Relaxed structures: P-3m1 MgCl2(0001) on R-3 SbI3(0001)

4 cells of MgCl2(0001) on 1 of SbI3(0001), with [2-1-10] along [1-210]; the film is strained by +2.8% and +2.8% in the plane and −1.7% along its normal. The learned potential PET-MAD placed the film on the substrate, for up to three pairs of terminations. DFT then relaxed up to 6 Å on each side of the interface, with the rest of the substrate held and the rest of the film rigid, and the same atoms of each slab alone.

The interface (32 Cl, 18 I, 16 Mg and 6 Sb atoms), relaxed in r2SCAN+rVV10:
72
Lattice="7.4315 0 0 -3.7157 6.4359 0 0 0 53.76" pbc="T T F"
I 1.218 2.159 6.542
I -2.451 4.308 6.541
I 1.245 6.409 6.542
Sb 0.005 0.001 8.322
Sb 0.004 4.295 8.283
I -1.205 2.13 10.068
I 2.479 4.321 10.065
I -1.262 6.42 10.071
I 4.919 0.023 13.406
I 1.276 2.164 13.406
I 4.952 4.249 13.406
Sb 3.716 2.145 15.149
Sb 0 4.291 15.21
I -1.237 2.187 16.953
I 2.44 4.271 16.953
I -1.203 6.413 16.953
I 1.241 2.108 20.285
I -2.479 4.315 20.285
I 1.293 6.432 20.281
Sb -3.699 6.431 22.008
Sb 3.734 2.139 22.086
I 2.49 0.063 23.831
I 6.156 2.103 23.837
I 2.547 4.248 23.823
Cl 0.247 2.107 27.338
Cl 3.943 2.109 27.33
Cl -1.633 5.311 27.347
Cl 2.081 5.345 27.35
Mg -1.626 3.175 28.67
Mg 2.092 3.184 28.669
Mg -3.484 6.4 28.677
Mg 0.227 6.403 28.675
Cl 2.091 1.035 30.009
Cl 5.806 1.042 30.01
Cl 0.232 4.252 30.007
Cl 3.944 4.251 30.007
Cl 0.244 2.103 33.074
Cl 3.959 2.103 33.074
Cl -1.614 5.321 33.074
Cl 2.102 5.321 33.074
Mg -1.614 3.175 34.402
Mg 2.102 3.175 34.402
Mg -3.472 6.393 34.402
Mg 0.244 6.393 34.402
Cl 2.101 1.03 35.73
Cl 5.817 1.03 35.73
Cl 0.244 4.248 35.73
Cl 3.959 4.248 35.73
Cl 0.244 2.103 38.822
Cl 3.959 2.103 38.822
Cl -1.614 5.321 38.822
Cl 2.102 5.321 38.822
Mg -1.614 3.175 40.15
Mg 2.102 3.175 40.15
Mg -3.472 6.393 40.15
Mg 0.244 6.393 40.15
Cl 2.101 1.03 41.479
Cl 5.817 1.03 41.479
Cl 0.244 4.248 41.479
Cl 3.959 4.248 41.479
Cl 0.237 2.099 44.562
Cl 3.953 2.099 44.562
Cl -1.621 5.317 44.562
Cl 2.095 5.317 44.562
Mg -1.623 3.171 45.889
Mg 2.093 3.171 45.889
Mg -3.481 6.389 45.889
Mg 0.235 6.389 45.889
Cl 2.096 1.027 47.229
Cl 5.812 1.027 47.229
Cl 0.238 4.245 47.229
Cl 3.954 4.245 47.229

The strained slab of P-3m1 MgCl2(0001) alone (32 Cl and 16 Mg atoms), relaxed in r2SCAN+rVV10:
48
Lattice="7.4315 0 0 -3.7157 6.4359 0 0 0 33.6" pbc="T T F"
Cl 0.25 2.101 6.851
Cl 3.966 2.101 6.851
Cl -1.608 5.319 6.851
Cl 2.108 5.319 6.851
Mg -1.609 3.175 8.19
Mg 2.107 3.175 8.19
Mg -3.466 6.393 8.19
Mg 0.249 6.393 8.19
Cl 2.108 1.028 9.516
Cl 5.824 1.028 9.516
Cl 0.25 4.246 9.516
Cl 3.966 4.246 9.516
Cl 0.256 2.098 12.594
Cl 3.971 2.098 12.594
Cl -1.602 5.316 12.594
Cl 2.113 5.316 12.594
Mg -1.602 3.171 13.922
Mg 2.113 3.171 13.922
Mg -3.46 6.389 13.922
Mg 0.256 6.389 13.922
Cl 2.113 1.026 15.25
Cl 5.829 1.026 15.25
Cl 0.255 4.244 15.25
Cl 3.971 4.244 15.25
Cl 0.256 2.098 18.342
Cl 3.971 2.098 18.342
Cl -1.602 5.316 18.342
Cl 2.113 5.316 18.342
Mg -1.602 3.171 19.67
Mg 2.113 3.171 19.67
Mg -3.46 6.389 19.67
Mg 0.256 6.389 19.67
Cl 2.113 1.026 20.999
Cl 5.829 1.026 20.999
Cl 0.255 4.244 20.999
Cl 3.971 4.244 20.999
Cl 0.249 2.094 24.081
Cl 3.964 2.094 24.081
Cl -1.609 5.312 24.081
Cl 2.107 5.312 24.081
Mg -1.611 3.166 25.409
Mg 2.104 3.166 25.409
Mg -3.469 6.384 25.409
Mg 0.247 6.384 25.409
Cl 2.108 1.023 26.748
Cl 5.824 1.023 26.748
Cl 0.25 4.241 26.748
Cl 3.966 4.241 26.748
